Relaxed point defects in MgZn2As2 (P-3m1)

Each is one defect in a periodic cell, named by the atoms that it adds and removes. Nearby atoms may have rearranged, and its site needn't be the most stable one. Unless it was free, the lattice is the bulk crystal's, which may come from another functional.

One As vacancy (As19Mg10Zn20, charge -3), loosely relaxed in r2SCAN:
49
Lattice="6.0759 -3.5079 6.6887 8.1012 0 -6.6887 4.0506 7.0159 6.6887" pbc="T T T"
Zn 10.104 -1.116 -4.276
Zn 6.084 1.524 -2.609
Zn 9.941 1.39 -2.314
As 10.144 -1.088 -1.706
As 6.139 -0.822 -1.594
Zn 7.974 2.643 -1.584
Mg 10.078 3.535 -0.087
Mg 8.268 0.045 -0.002
Mg 12.226 0.005 0.004
Mg 4.016 0.06 -0.029
As 12.006 -2.387 1.41
As 8.061 -2.329 1.549
As 2.038 1.201 1.544
As 6.109 1.168 1.534
As 10.186 1.2 1.613
As 8.16 4.687 1.625
As 12.127 4.652 1.608
As 14.233 1.086 1.678
Zn 6.015 -1.169 2.39
Zn 10.093 -1.161 2.435
Zn 4.054 2.339 2.463
Zn 8.12 2.362 2.472
Zn 10.137 5.925 2.526
Zn 14.084 -1.235 2.62
Zn 12.299 2.303 2.609
Zn 6.138 1.235 4.101
Zn 8.031 -2.31 4.152
Zn 10.127 1.244 4.234
Zn 4.132 4.667 4.184
Zn 8.221 4.843 4.2
Zn 12.119 4.772 4.227
As 6.035 -1.094 5.005
As 9.984 -1.101 5.038
As 6.137 5.881 5.042
As 4.137 2.337 5.059
As 16.403 2.398 5.148
As 8.127 2.481 5.074
As 12.127 2.453 5.104
Mg 14.217 3.38 6.512
Mg 12.087 0.073 6.567
Mg 10.168 3.644 6.57
Mg 6.147 -3.461 6.654
Mg 8.029 0.085 6.684
Mg 6.04 3.398 6.726
As 8.055 4.608 8.237
As 10.136 1.167 8.264
Zn 12.174 2.329 9.087
Zn 8.062 2.253 9.339
Zn 8.105 4.677 10.831

One As vacancy (As19Mg10Zn20, charge +1), relaxed in r2SCAN:
49
Lattice="6.0759 -3.5079 6.6887 8.1012 0 -6.6887 4.0506 7.0159 6.6887" pbc="T T T"
Mg 8.115 0.026 -6.664
Zn 10.194 -1.128 -4.204
Zn 10.034 1.229 -2.46
Zn 6.217 1.249 -2.448
As 10.148 -1.128 -1.597
Mg 8.108 -0.116 0.009
Mg 4.044 -0.022 -0.038
Mg 12.218 -0.037 0.005
Mg 10.291 3.581 0.098
As 6.107 1.182 1.485
As 10.059 1.201 1.517
As 8.097 4.618 1.508
As 8.142 -2.371 1.567
As 12.25 -2.304 1.635
As 1.964 1.217 1.637
As 14.173 1.067 1.655
As 12.208 4.696 1.671
Zn 6.084 -1.172 2.391
Zn 10.168 -1.163 2.414
Zn 4.041 2.308 2.431
Zn 12.148 2.31 2.433
Zn 10.094 5.859 2.427
Zn 8.082 2.322 2.542
Zn 14.178 -1.189 2.884
Zn 8.123 -2.334 4.147
Zn 6.068 1.171 4.133
Zn 8.09 4.678 4.13
Zn 14.184 1.023 4.229
Zn 10.085 1.204 4.187
Zn 4.07 4.677 4.238
Zn 12.174 4.689 4.245
As 6.082 -1.181 4.992
As 10.167 -1.142 5.029
As 12.163 2.291 5.035
As 10.104 5.904 5.026
As 4.02 2.317 5.073
As 16.178 2.282 5.119
As 8.06 2.383 5.123
As 6.088 5.875 5.066
Mg 8.076 -0.017 6.705
Mg 11.989 0.094 6.735
Mg 10.169 3.497 6.674
Mg 14.185 3.516 6.676
Mg 6.044 3.557 6.706
As 10.097 1.176 8.334
As 8.107 4.634 8.257
Zn 12.153 2.31 9.145
Zn 8.044 2.316 9.192
Zn 8.105 4.64 10.824

One As vacancy (As19Mg10Zn20, charge -1), relaxed in r2SCAN:
49
Lattice="6.0759 -3.5079 6.6887 8.1012 0 -6.6887 4.0506 7.0159 6.6887" pbc="T T T"
Zn 10.194 -1.136 -4.203
Zn 9.868 1.291 -2.422
Zn 6.428 1.63 -2.278
As 6.079 -0.858 -1.659
As 10.192 -1.115 -1.626
Mg 4.03 0.03 -0.093
Mg 8.176 -0.1 0.005
Mg 12.262 -0.031 0
Mg 12.098 6.967 -0.027
Mg 10.27 3.539 0.095
As 8.142 -2.388 1.547
As 2.105 1.105 1.452
As 6.131 1.186 1.49
As 10.073 1.199 1.53
As 12.25 -2.293 1.617
As 8.138 4.634 1.565
As 14.175 1.022 1.729
As 12.191 4.682 1.672
Zn 6.076 -1.173 2.366
Zn 10.177 -1.171 2.426
Zn 4.03 2.286 2.435
Zn 8.088 2.334 2.542
Zn 12.191 2.291 2.523
Zn 10.108 5.915 2.482
Zn 14.312 -1.306 2.65
Zn 8.118 -2.323 4.135
Zn 6.068 1.189 4.112
Zn 10.077 1.259 4.236
Zn 4.044 4.643 4.218
Zn 8.133 4.763 4.177
Zn 12.134 4.77 4.285
Zn 13.931 0.424 4.624
As 6.086 -1.186 4.976
As 10.11 -1.092 4.985
As 6.059 5.871 5.025
As 16.094 2.177 5.093
As 4.02 2.289 5.061
As 8.055 2.448 5.128
As 12.1 2.438 5.065
Mg 14.182 3.506 6.603
Mg 10.166 3.6 6.6
Mg 8.071 -0.019 6.691
Mg 12.078 0.099 6.664
Mg 6.021 3.517 6.703
As 10.092 1.137 8.295
As 8.105 4.601 8.253
Zn 12.136 2.275 9.113
Zn 8.026 2.271 9.221
Zn 8.104 4.594 10.834

One As vacancy (As19Mg10Zn20, charge -2, atomic moments summing to 0.5 μB), relaxed in r2SCAN:
49
Lattice="6.0759 -3.5079 6.6887 8.1012 0 -6.6887 4.0506 7.0159 6.6887" pbc="T T T"
Zn 10.146 -1.114 -4.24
Zn 6.052 1.551 -2.493
Zn 9.974 1.375 -2.317
As 10.148 -1.099 -1.661
As 6.076 -0.857 -1.656
Zn 8.014 2.645 -1.565
Mg 10.21 3.537 -0.055
Mg 4.009 0.042 -0.039
Mg 8.239 0.006 -0.01
Mg 12.233 0.024 0.008
As 8.089 -2.334 1.535
As 12.12 -2.323 1.537
As 6.134 1.171 1.494
As 8.136 4.652 1.544
As 2.047 1.197 1.557
As 10.162 1.215 1.598
As 12.167 4.672 1.633
As 14.215 1.081 1.693
Zn 6.026 -1.165 2.385
Zn 10.095 -1.139 2.428
Zn 4.074 2.345 2.426
Zn 8.115 2.357 2.481
Zn 10.117 5.895 2.46
Zn 14.151 -1.222 2.611
Zn 12.276 2.301 2.602
Zn 8.007 -2.323 4.122
Zn 6.137 1.217 4.085
Zn 8.176 4.8 4.143
Zn 10.117 1.266 4.248
Zn 4.124 4.676 4.202
Zn 12.113 4.779 4.249
As 6.029 -1.104 5.002
As 9.925 -1.087 5.035
As 4.148 2.331 5.043
As 6.134 5.885 5.033
As 16.351 2.373 5.148
As 8.099 2.476 5.078
As 12.128 2.455 5.093
Mg 12.021 0.087 6.542
Mg 14.221 3.419 6.541
Mg 6.137 -3.491 6.638
Mg 10.165 3.642 6.563
Mg 8.006 0.089 6.7
Mg 6.044 3.438 6.722
As 8.072 4.605 8.247
As 10.128 1.183 8.279
Zn 12.176 2.324 9.081
Zn 8.046 2.261 9.325
Zn 8.109 4.663 10.841

One Mg vacancy (As20Mg9Zn20, charge -2), relaxed in r2SCAN:
49
Lattice="6.0759 -3.5079 6.6887 8.1012 0 -6.6887 4.0506 7.0159 6.6887" pbc="T T T"
Zn 10.066 -1.176 -4.315
Zn 6.057 1.203 -2.519
Zn 10.18 1.198 -2.499
As 10.113 -1.155 -1.648
As 8.112 2.34 -1.65
Mg 4.015 -0.035 -0.001
Mg 8.11 -0.024 -0.027
Mg 12.144 -0.033 -0.014
Mg 6.074 3.501 -0.006
Mg 10.124 3.538 -0.028
As 6.063 1.169 1.538
As 8.09 -2.371 1.617
As 12.103 -2.34 1.598
As 14.125 1.126 1.554
As 2.088 1.167 1.617
As 10.115 1.15 1.597
As 8.114 4.635 1.572
As 12.134 4.599 1.6
Zn 14.182 -1.256 2.374
Zn 10.152 5.847 2.395
Zn 6.079 -1.155 2.511
Zn 10.112 -1.198 2.497
Zn 4.036 2.33 2.544
Zn 8.085 2.311 2.475
Zn 12.132 2.328 2.533
Zn 6.092 1.171 4.148
Zn 14.187 1.167 4.134
Zn 10.138 1.188 4.203
Zn 8.115 4.696 4.178
Zn 12.146 4.652 4.165
Zn 8.071 -2.351 4.28
Zn 4.049 4.756 4.306
As 6.092 -1.102 5.077
As 10.11 -1.139 5.104
As 8.109 2.349 5.081
As 12.161 2.329 5.142
As 16.137 2.329 5.059
As 4.097 2.371 5.123
As 6.126 5.839 5.081
As 10.136 5.87 5.06
Mg 8.103 -0.039 6.705
Mg 6.081 3.528 6.694
Mg 10.116 3.524 6.706
Mg 14.212 3.531 6.678
As 10.116 1.158 8.33
As 8.112 4.649 8.326
Zn 8.043 2.295 9.175
Zn 12.173 2.298 9.197
Zn 8.159 4.672 10.993

One Zn vacancy (As20Mg10Zn19, charge -2), loosely relaxed in r2SCAN:
49
Lattice="6.0759 -3.5079 6.6887 8.1012 0 -6.6887 4.0506 7.0159 6.6887" pbc="T T T"
Zn 10.114 -1.183 -4.249
Zn 6.186 1.279 -2.665
Zn 10.034 1.257 -2.649
As 10.138 -1.097 -1.635
As 8.103 2.349 -1.578
Mg 8.136 0.078 -0.021
Mg 6.141 3.464 -0.01
Mg 10.066 3.478 -0.002
Mg 14.154 -3.419 0.078
Mg 4.057 0.026 0.061
Mg 12.229 -0.043 0.084
As 12.081 -2.368 1.525
As 2.072 1.124 1.539
As 8.047 -2.366 1.594
As 6.119 1.164 1.633
As 10.155 1.159 1.635
As 14.182 1.159 1.579
As 12.094 4.679 1.624
As 8.096 4.643 1.653
Zn 6.035 -1.182 2.472
Zn 10.096 -1.206 2.454
Zn 4.048 2.29 2.476
Zn 8.128 2.319 2.543
Zn 12.195 2.334 2.498
Zn 10.079 5.88 2.499
Zn 14.211 1.067 4.087
Zn 8.124 -2.332 4.207
Zn 6.076 1.199 4.231
Zn 10.16 1.182 4.247
Zn 4.068 4.671 4.22
Zn 12.162 4.707 4.237
Zn 8.126 4.703 4.271
As 6.086 -1.155 5.056
As 10.155 -1.165 5.059
As 4.022 2.329 5.09
As 8.114 2.346 5.127
As 12.204 2.349 5.101
As 16.207 2.336 5.075
As 6.07 5.861 5.109
As 10.137 5.927 5.1
Mg 10.139 3.505 6.663
Mg 14.195 3.532 6.719
Mg 8.046 -0.074 6.765
Mg 6.032 3.431 6.784
As 10.148 1.12 8.274
As 8.104 4.633 8.289
Zn 8.104 2.295 9.149
Zn 12.131 2.308 9.2
Zn 8.095 4.677 10.902

One interstitial As atom (As21Mg10Zn20, charge +1), loosely relaxed in r2SCAN:
51
Lattice="6.0759 -3.5079 6.6887 8.1012 0 -6.6887 4.0506 7.0159 6.6887" pbc="T T T"
Zn 10.076 -1.225 -4.179
Zn 10.067 1.156 -2.628
Zn 6.06 1.213 -2.367
As 10.122 -1.135 -1.574
As 8.129 2.401 -1.589
Mg 4.105 -0.867 -0.24
Mg 8.206 0.03 -0.027
Mg 12.219 -0.011 0.025
Mg 6.166 3.499 -0.003
Mg 10.141 3.503 -0.023
As 3.592 1.383 0.725
As 1.361 0.996 1.548
As 8.109 4.679 1.512
As 8.001 -2.319 1.626
As 6.456 1.177 1.631
As 14.177 1.263 1.582
As 12.142 4.621 1.581
As 12.076 -2.296 1.698
As 10.242 1.196 1.671
Zn 10.019 -1.158 2.224
Zn 10.128 5.852 2.354
Zn 4.577 2.627 2.521
Zn 6.007 -1.091 2.566
Zn 13.976 -0.972 2.582
Zn 8.3 2.389 2.586
Zn 12.179 2.362 2.574
Zn 8.127 4.721 4.003
Zn 8.07 -2.339 4.199
Zn 6.193 1.219 4.222
Zn 14.161 1.226 4.191
Zn 12.224 4.64 4.189
Zn 3.992 4.688 4.155
Zn 4.099 -2.255 4.348
Zn 10.125 1.25 4.336
As 3.986 2.29 4.923
As 6.024 5.811 4.986
As 10.215 5.845 4.964
As 10.053 -1.124 5.109
As 12.189 2.356 5.148
As 16.154 2.361 5.077
As 6.132 -1.081 5.156
As 8.126 2.503 5.165
Mg 18.079 3.374 6.524
Mg 8.054 0.221 6.747
Mg 5.938 3.52 6.653
Mg 10.178 3.582 6.703
Mg 14.111 3.562 6.739
As 10.165 1.303 8.208
As 8.08 4.624 8.462
Zn 12.196 2.379 9.109
Zn 8.125 2.297 9.199

One interstitial As atom (As21Mg10Zn20, charge +3), loosely relaxed in r2SCAN:
51
Lattice="6.0759 -3.5079 6.6887 8.1012 0 -6.6887 4.0506 7.0159 6.6887" pbc="T T T"
As 8.079 0.118 -3.671
Zn 10.263 1.223 -2.29
Zn 5.959 1.269 -2.24
As 8.122 2.393 -1.698
As 10.191 -1.182 -1.591
Mg 4.069 -0.084 -0.053
Mg 8.062 -0.062 0.049
Mg 12.22 0.083 -0.031
Mg 10.161 3.47 -0.029
As 6.025 1.132 1.535
As 7.991 4.564 1.485
As 8.162 -2.394 1.557
As 12.202 -2.328 1.598
As 1.956 1.12 1.599
As 10.103 1.097 1.562
As 14.105 1.391 1.564
As 12.221 4.655 1.641
Zn 9.961 5.669 2.274
Zn 14.204 -0.842 2.355
Zn 8.077 2.26 2.448
Zn 6.168 -1.163 2.481
Zn 4.022 2.291 2.538
Zn 14.405 5.672 2.49
Zn 10.123 -1.215 2.566
Zn 12.02 2.316 2.568
Zn 8.096 -2.332 4.148
Zn 6.131 1.188 4.129
Zn 8.062 4.66 4.065
Zn 10.086 1.169 4.156
Zn 14.193 1.262 4.16
Zn 4.062 4.702 4.202
Zn 12.195 4.577 4.374
As 10.105 5.841 4.921
As 8.118 2.385 5.035
As 6.106 5.874 5.047
As 6.114 -1.116 5.075
As 12.134 2.264 5.109
As 16.213 2.347 5.094
As 4.144 2.383 5.1
As 10.018 -1.124 5.151
Mg 6.208 3.624 6.604
Mg 12.033 -0.031 6.696
Mg 8.024 0.148 6.67
Mg 10.166 3.386 6.676
Mg 14.167 3.421 6.66
As 8.276 4.643 8.242
As 10.071 1.093 8.316
Zn 12.088 2.306 9.157
Zn 8.122 2.35 9.2
Zn 8.209 4.673 10.893
Mg 10.164 3.523 13.156

One interstitial As atom (As21Mg10Zn20, charge -1), loosely relaxed in r2SCAN:
51
Lattice="6.0759 -3.5079 6.6887 8.1012 0 -6.6887 4.0506 7.0159 6.6887" pbc="T T T"
Zn 10.145 -1.187 -4.15
Zn 5.688 1.082 -2.655
Zn 10.397 1.029 -2.546
As 10.206 -1.305 -1.592
As 8.918 1.833 -0.892
Mg 4.01 0.081 0.027
Mg 12.017 0.056 -0.02
Mg 7.946 -0.296 0.074
Mg 10.41 3.614 0.076
As 11.978 -2.414 1.476
As 14.188 1.307 1.494
As 6.068 1.156 1.59
As 8.103 4.635 1.569
As 12.196 4.712 1.629
As 7.974 -2.383 1.679
As 1.951 1.187 1.664
As 10.285 1.109 1.801
Zn 14.01 -1.11 2.174
Zn 8.183 2.271 2.37
Zn 10.125 5.816 2.439
Zn 9.996 -1.204 2.507
Zn 4.057 2.325 2.476
Zn 5.984 -1.154 2.569
Zn 12.188 2.401 2.589
Zn 14.214 1.525 4.083
Zn 8.119 4.667 4.144
Zn 6.244 1.167 4.172
Zn 4.174 4.592 4.165
Zn 12.102 4.857 4.226
Zn 7.929 -2.293 4.266
Zn 10.323 1.149 4.338
As 13.316 -0.662 4.538
As 8.248 2.345 5.025
As 16.35 2.229 5.057
As 4.282 2.29 5.056
As 6.11 5.86 5.103
As 10.042 5.929 5.076
As 9.908 -1.173 5.156
As 5.943 -1.141 5.177
As 12.179 2.586 5.163
Mg 14.264 3.385 6.615
Mg 6.216 3.485 6.58
Mg 12.068 0.043 6.734
Mg 8.034 0.072 6.669
Mg 10.087 3.582 6.681
Mg 4.07 6.978 6.682
As 10.17 1.155 8.265
As 8.09 4.669 8.283
Zn 8.164 2.302 9.138
Zn 12.193 2.302 9.196
Zn 8.105 4.56 10.895

One interstitial Mg atom (As20Mg11Zn20, charge +2), relaxed in r2SCAN:
51
Lattice="6.0759 -3.5079 6.6887 8.1012 0 -6.6887 4.0506 7.0159 6.6887" pbc="T T T"
Mg 8.1 -0.004 -3.35
Zn 5.925 1.297 -2.389
Zn 10.284 1.269 -2.352
As 8.103 2.341 -1.666
As 10.117 -1.155 -1.641
Mg 4.061 -0.007 -0.005
Mg 12.148 0.015 -0.005
Mg 6.006 3.435 0.023
Mg 10.136 3.501 -0.004
Mg 8.073 -0.028 0.114
As 8.021 4.601 1.547
As 8.117 -2.383 1.583
As 12.175 -2.353 1.637
As 6.039 1.141 1.59
As 10.119 1.141 1.575
As 14.15 1.272 1.561
As 1.987 1.128 1.661
As 12.162 4.676 1.661
Zn 9.974 5.745 2.322
Zn 14.166 -0.985 2.366
Zn 6.114 -1.174 2.501
Zn 10.095 -1.193 2.491
Zn 4.026 2.324 2.525
Zn 8.077 2.291 2.489
Zn 12.097 2.318 2.53
Zn 8.125 4.686 4.147
Zn 8.074 -2.336 4.176
Zn 6.12 1.204 4.186
Zn 10.13 1.187 4.161
Zn 14.241 1.197 4.157
Zn 4.086 4.719 4.199
Zn 12.175 4.495 4.327
As 10.168 5.881 5.009
As 6.075 -1.122 5.095
As 10.024 -1.114 5.117
As 12.189 2.237 5.123
As 4.136 2.407 5.13
As 8.136 2.38 5.067
As 16.223 2.366 5.109
As 6.123 5.873 5.092
Mg 6.119 -3.478 6.564
Mg 8.057 0.076 6.704
Mg 10.181 3.44 6.667
Mg 14.192 3.495 6.687
Mg 6.152 3.58 6.659
As 10.106 1.127 8.307
As 8.211 4.622 8.257
Zn 6.238 5.72 9.082
Zn 8.111 2.318 9.208
Zn 12.12 2.307 9.187
Zn 8.148 4.697 10.882

One interstitial Zn atom (As20Mg10Zn21, charge +2), loosely relaxed in r2SCAN:
51
Lattice="6.0759 -3.5079 6.6887 8.1012 0 -6.6887 4.0506 7.0159 6.6887" pbc="T T T"
Zn 10.167 -1.251 -4.192
Zn 6.098 1.184 -2.54
Zn 10.205 1.197 -2.336
As 10.13 -1.144 -1.6
As 8.125 2.342 -1.635
Mg 4.074 -0.477 0.002
Mg 12.144 -0.051 0.018
Mg 8.051 0.002 -0.043
Mg 10.095 3.532 0.024
Zn 3.962 2.243 0.518
As 8.035 -2.391 1.569
As 12.183 -2.392 1.566
As 5.977 1.122 1.585
As 14.078 1.142 1.631
As 10.066 1.166 1.582
As 8.094 4.665 1.605
As 12.15 4.669 1.598
As 2.077 1.125 1.689
Zn 10.09 -1.218 2.146
Zn 8.024 2.316 2.409
Zn 6.051 -1.213 2.528
Zn 14.175 -1.182 2.467
Zn 12.075 2.346 2.481
Zn 10.126 5.821 2.467
Zn 4.04 2.352 2.934
Zn 8.128 -2.299 4.16
Zn 6.069 1.179 4.201
Zn 14.176 1.181 4.201
Zn 10.129 1.263 4.163
Zn 8.094 4.734 4.166
Zn 12.175 4.73 4.16
Zn 4.056 4.693 4.292
As 10.157 -1.085 4.86
As 8.079 2.41 5.024
As 6.108 -1.143 5.096
As 16.197 2.334 5.091
As 12.165 2.407 5.062
As 6.061 5.906 5.069
As 10.137 5.873 5.056
As 4.126 2.383 5.31
Mg 12.381 0.163 6.542
Mg 7.803 0.291 6.61
Mg 10.146 3.502 6.627
Mg 14.168 3.496 6.66
Mg 6.147 3.56 6.734
Mg 4.054 7.001 6.683
As 10.095 1.07 8.296
As 8.143 4.527 8.373
Zn 8.041 2.196 9.215
Zn 12.132 2.303 9.151
Zn 8.119 4.685 10.997

As in place of one Mg atom (As21Mg9Zn20, charge +1), relaxed in r2SCAN:
50
Lattice="6.0759 -3.5079 6.6887 8.1012 0 -6.6887 4.0506 7.0159 6.6887" pbc="T T T"
Zn 10.147 -1.191 -4.182
Zn 6.105 1.161 -2.542
Zn 10.115 1.174 -2.506
As 10.131 -1.146 -1.6
As 8.101 2.362 -1.599
Mg 4.075 -0.011 0.002
Mg 8.083 0.005 -0.014
Mg 12.143 0.005 -0.015
Mg 6.076 3.505 -0.004
Mg 10.137 3.506 -0.017
As 12.15 -2.398 1.546
As 12.162 4.698 1.543
As 8.117 -2.348 1.611
As 1.976 1.139 1.558
As 6.069 1.091 1.637
As 10.11 1.181 1.574
As 14.178 1.182 1.611
As 8.039 4.646 1.615
Zn 6.073 -1.235 2.515
Zn 14.139 -1.156 2.498
Zn 10.117 -1.144 2.472
Zn 4.067 2.326 2.469
Zn 8.073 2.313 2.506
Zn 12.141 2.316 2.464
Zn 10.077 5.788 2.471
Zn 8.159 -2.294 4.202
Zn 6.095 1.201 4.222
Zn 10.157 1.186 4.176
Zn 14.168 1.187 4.216
Zn 4.094 4.665 4.194
Zn 8.114 4.657 4.209
Zn 12.166 4.729 4.163
As 6.084 -1.189 5.141
As 10.195 -1.15 5.062
As 4.048 2.319 5.066
As 8.125 2.331 5.109
As 12.16 2.405 5.051
As 16.256 2.373 5.119
As 6.084 5.898 5.134
As 10.124 5.854 5.064
As 6.081 -3.483 6.69
Mg 8.105 0.012 6.701
Mg 6.087 3.5 6.694
Mg 10.158 3.506 6.692
Mg 14.16 3.504 6.672
As 10.136 1.148 8.286
As 8.113 4.643 8.274
Zn 8.113 2.324 9.186
Zn 12.135 2.347 9.223
Zn 8.104 4.7 10.853

As in place of one Zn atom (As21Mg10Zn19, charge +1), relaxed in r2SCAN:
50
Lattice="6.0759 -3.5079 6.6887 8.1012 0 -6.6887 4.0506 7.0159 6.6887" pbc="T T T"
Zn 10.172 -1.222 -4.182
Zn 10.205 1.165 -2.46
Zn 6.023 1.15 -2.417
As 10.144 -1.161 -1.6
As 8.111 2.357 -1.628
Mg 4.118 -0.115 -0.042
Mg 8.099 -0.051 0.015
Mg 12.1 0.032 -0.035
Mg 10.191 3.54 0.008
As 12.024 -2.402 1.57
As 8.113 -2.314 1.629
As 2.115 1.107 1.551
As 6.038 1.143 1.564
As 10.08 1.166 1.567
As 14.137 1.245 1.58
As 8.123 4.647 1.554
As 12.19 4.68 1.598
As 14.133 -1.229 2.398
Zn 6.06 -1.182 2.522
Zn 4.078 2.349 2.504
Zn 8.054 2.317 2.476
Zn 12.089 2.339 2.478
Zn 10.141 5.804 2.48
Zn 10.104 -1.125 2.554
Zn 8.098 -2.304 4.224
Zn 6.113 1.185 4.189
Zn 10.107 1.181 4.184
Zn 14.191 1.25 4.244
Zn 4.087 4.695 4.174
Zn 8.132 4.674 4.153
Zn 12.193 4.692 4.188
As 6.108 5.864 5.04
As 6.086 -1.129 5.14
As 10.118 -1.143 5.116
As 16.243 2.349 5.123
As 4.091 2.366 5.086
As 8.111 2.368 5.078
As 12.126 2.357 5.073
As 10.151 5.832 5.076
Mg 14.082 3.471 6.64
Mg 6.103 3.604 6.643
Mg 4.093 6.975 6.635
Mg 12.112 0.005 6.693
Mg 8.131 0.058 6.661
Mg 10.13 3.52 6.707
As 10.119 1.156 8.274
As 8.137 4.587 8.325
Zn 12.157 2.336 9.123
Zn 8.115 2.289 9.245
Zn 8.139 4.687 10.942

Mg in place of one As atom (As19Mg11Zn20, charge +1), loosely relaxed in r2SCAN:
50
Lattice="6.0759 -3.5079 6.6887 8.1012 0 -6.6887 4.0506 7.0159 6.6887" pbc="T T T"
Zn 10.284 -1.109 -4.201
Zn 6.003 1.29 -2.497
Zn 10.032 1.207 -2.412
As 10.243 -1.178 -1.609
Mg 8.059 2.26 -0.71
Mg 8.167 -0.553 0.023
Mg 3.996 0.005 -0.027
Mg 12.256 0.003 0.014
Mg 10.58 3.684 0.05
As 6.204 1.176 1.355
As 9.993 1.219 1.363
As 8.15 4.573 1.462
As 2.054 1.161 1.553
As 8.173 -2.495 1.652
As 12.287 -2.281 1.673
As 12.276 4.728 1.664
As 14.146 1.005 1.814
Zn 4.094 2.276 2.332
Zn 6.121 -1.166 2.368
Zn 10.148 -1.139 2.373
Zn 12.14 2.32 2.414
Zn 10.096 5.852 2.428
Zn 8.075 2.339 2.562
Zn 14.234 -1.252 3.02
Zn 6.131 1.199 4.061
Zn 10.062 1.265 4.079
Zn 8.12 4.697 4.14
Zn 4.053 4.651 4.212
Zn 12.174 4.844 4.188
Zn 8.078 -2.33 4.252
Zn 13.942 0.998 4.551
As 6.057 -1.139 4.973
As 10.067 -1.045 4.975
As 4.108 2.286 5.003
As 12.005 2.538 4.987
As 6.079 5.847 5.038
As 10.084 6.006 5.043
As 16.157 2.269 5.126
As 8.082 2.404 5.119
Mg 11.822 0.358 6.531
Mg 6.091 -3.488 6.697
Mg 7.98 -0.017 6.746
Mg 10.128 3.527 6.684
Mg 14.2 3.498 6.653
Mg 6.101 3.553 6.676
As 10.053 1.155 8.318
As 8.144 4.61 8.263
Zn 12.17 2.161 9.148
Zn 7.996 2.304 9.24
Zn 8.139 4.594 10.839

Mg in place of one As atom (As19Mg11Zn20, charge +3), loosely relaxed in r2SCAN:
50
Lattice="6.0759 -3.5079 6.6887 8.1012 0 -6.6887 4.0506 7.0159 6.6887" pbc="T T T"
Zn 10.274 -1.11 -4.225
Zn 10.247 1.139 -2.513
Zn 6.078 1.204 -2.478
As 10.171 -1.159 -1.599
Mg 8.064 2.351 -0.514
Mg 4.047 -0.042 -0.057
Mg 8.056 -0.547 0.008
Mg 0.033 0.04 0.037
Mg 12.204 -0.029 -0.005
Mg 10.628 3.718 0.074
As 9.966 1.243 1.35
As 6.159 1.187 1.37
As 8.08 4.56 1.404
As 8.183 -2.479 1.645
As 12.298 -2.279 1.669
As 14.136 1.058 1.695
As 1.971 1.24 1.662
As 12.281 4.725 1.707
Zn 10.17 -1.139 2.333
Zn 6.138 -1.173 2.418
Zn 4.084 2.326 2.369
Zn 12.099 2.306 2.372
Zn 10.094 5.848 2.367
Zn 8.065 2.328 2.592
Zn 14.199 -1.172 2.957
Zn 6.121 1.17 4.097
Zn 10.055 1.232 4.075
Zn 8.06 4.632 4.1
Zn 8.094 -2.349 4.237
Zn 14.171 1.145 4.235
Zn 12.168 4.705 4.228
Zn 4.062 4.694 4.256
As 6.068 -1.156 4.995
As 10.119 -1.091 4.965
As 4.119 2.317 5.037
As 12.106 2.323 4.975
As 10.051 5.875 4.969
As 16.182 2.317 5.147
As 8.076 2.366 5.126
As 6.092 5.849 5.072
Mg 8.003 -0.004 6.714
Mg 11.615 0.319 6.685
Mg 10.167 3.505 6.676
Mg 14.216 3.506 6.695
Mg 6.122 3.585 6.715
As 8.161 4.66 8.262
As 9.99 1.215 8.39
Zn 12.131 2.201 9.168
Zn 7.957 2.38 9.228
Zn 8.131 4.641 10.833

Mg in place of one As atom (As19Mg11Zn20, charge -1), loosely relaxed in r2SCAN:
50
Lattice="6.0759 -3.5079 6.6887 8.1012 0 -6.6887 4.0506 7.0159 6.6887" pbc="T T T"
Zn 10.111 -1.109 -4.34
Zn 5.988 1.235 -2.997
Zn 9.939 1.218 -2.048
As 10.319 -1.249 -1.786
As 6.272 -0.845 -1.596
Mg 7.541 1.943 -1.108
Mg 10.127 3.475 -0.075
Mg 8.573 -0.46 0.006
Mg 12.339 -0.011 0.02
Mg 4.008 0.08 0.03
As 11.954 -2.431 1.266
As 6.121 1.218 1.414
As 12.12 4.635 1.531
As 8.056 -2.428 1.64
As 10.16 1.145 1.612
As 8.143 4.627 1.636
As 1.948 1.246 1.661
As 14.198 1.082 1.769
Zn 6.072 -1.116 2.352
Zn 10.122 5.865 2.445
Zn 10.068 -1.191 2.463
Zn 4.043 2.292 2.473
Zn 8.127 2.311 2.476
Zn 12.197 2.309 2.512
Zn 14.128 -1.206 2.915
Zn 6.133 1.232 4.023
Zn 12.189 4.839 4.083
Zn 10.113 1.206 4.212
Zn 8.185 -2.269 4.27
Zn 4.103 4.624 4.292
Zn 8.269 4.804 4.267
Zn 13.988 0.885 4.64
As 6.144 -1.1 4.975
As 10.264 -1.113 5.084
As 4.136 2.283 5.093
As 16.281 2.304 5.11
As 8.1 2.429 5.073
As 12.047 2.568 5.072
As 6.149 5.887 5.078
Mg 14.122 3.425 6.566
Mg 10.081 3.635 6.644
Mg 6.106 -3.475 6.689
Mg 8.06 0.008 6.735
Mg 11.963 0.473 6.724
Mg 6.066 3.391 6.734
As 8.087 4.649 8.223
As 10.066 1.164 8.36
Zn 12.153 2.252 9.217
Zn 8.044 2.322 9.283
Zn 8.263 4.599 10.797
